Relaxed point defects in CsPt8Si8 (P-1)

Each is one defect in a periodic cell, named by the atoms that it adds and removes. Nearby atoms may have rearranged, and its site needn't be the most stable one. Unless it was free, the lattice is the bulk crystal's, which may come from another functional.

One interstitial He atom (Cs3HePt24Si24), relaxed in r2SCAN with the lattice free:
52
Lattice="3.3269 2.9174 -8.0604 3.8833 3.4057 8.0864 11.9323 -6.3438 0.0127" pbc="T T T"
Pt 6.125 1.716 -7.436
Pt 9.799 -0.649 -6.78
Si 11.78 -2.251 -6.525
Pt 13.653 -1.242 -5.367
Pt 5.321 2.652 -4.782
Si 15.99 -1.582 -4.545
Si 9.585 -1.532 -4.542
Si 12.106 -1.8 -3.607
Pt 4.569 0.184 -3.364
Pt 10.821 0.245 -3.374
Pt 8.07 -2.25 -2.792
Pt 14.506 -2.126 -2.723
Si 10.008 -3.761 -2.553
Si 4.573 2.616 -2.505
Si 10.828 2.583 -2.548
Si 9.936 -1.198 -1.659
Si 16.45 -1.18 -1.59
Pt 11.944 -2.775 -1.421
Pt 6.437 3.641 -1.345
Pt 3.608 1.206 -0.803
Pt 9.935 1.222 -0.764
Si 7.965 -3.116 -0.547
Si 14.324 -3.082 -0.526
Si 8.757 3.342 -0.508
Cs 6.438 -0.039 -0.052
Cs 12.793 -0.015 -0.043
Si 10.479 -3.392 0.399
Si 4.914 3.034 0.422
Si 11.271 3.066 0.439
Pt 9.3 -1.272 0.657
Pt 15.638 -1.252 0.697
Pt 12.798 -3.693 1.239
Pt 7.29 2.736 1.312
Si 2.787 1.131 1.481
Si 9.298 1.15 1.551
Si 14.663 -2.664 2.395
Si 8.411 -2.634 2.441
Si 9.226 3.712 2.447
Pt 4.728 2.076 2.619
Pt 11.165 2.203 2.684
Pt 8.416 -0.294 3.267
Pt 14.665 -0.234 3.259
Si 7.131 1.752 3.498
Cs 5.602 4.858 3.963
Si 3.243 1.529 4.437
Si 9.65 1.484 4.435
Pt 13.908 -2.702 4.668
Pt 5.585 1.185 5.255
Si 7.456 2.2 6.419
Pt 9.438 0.598 6.673
He 4.32 3.722 7.047
Pt 13.109 -1.767 7.332
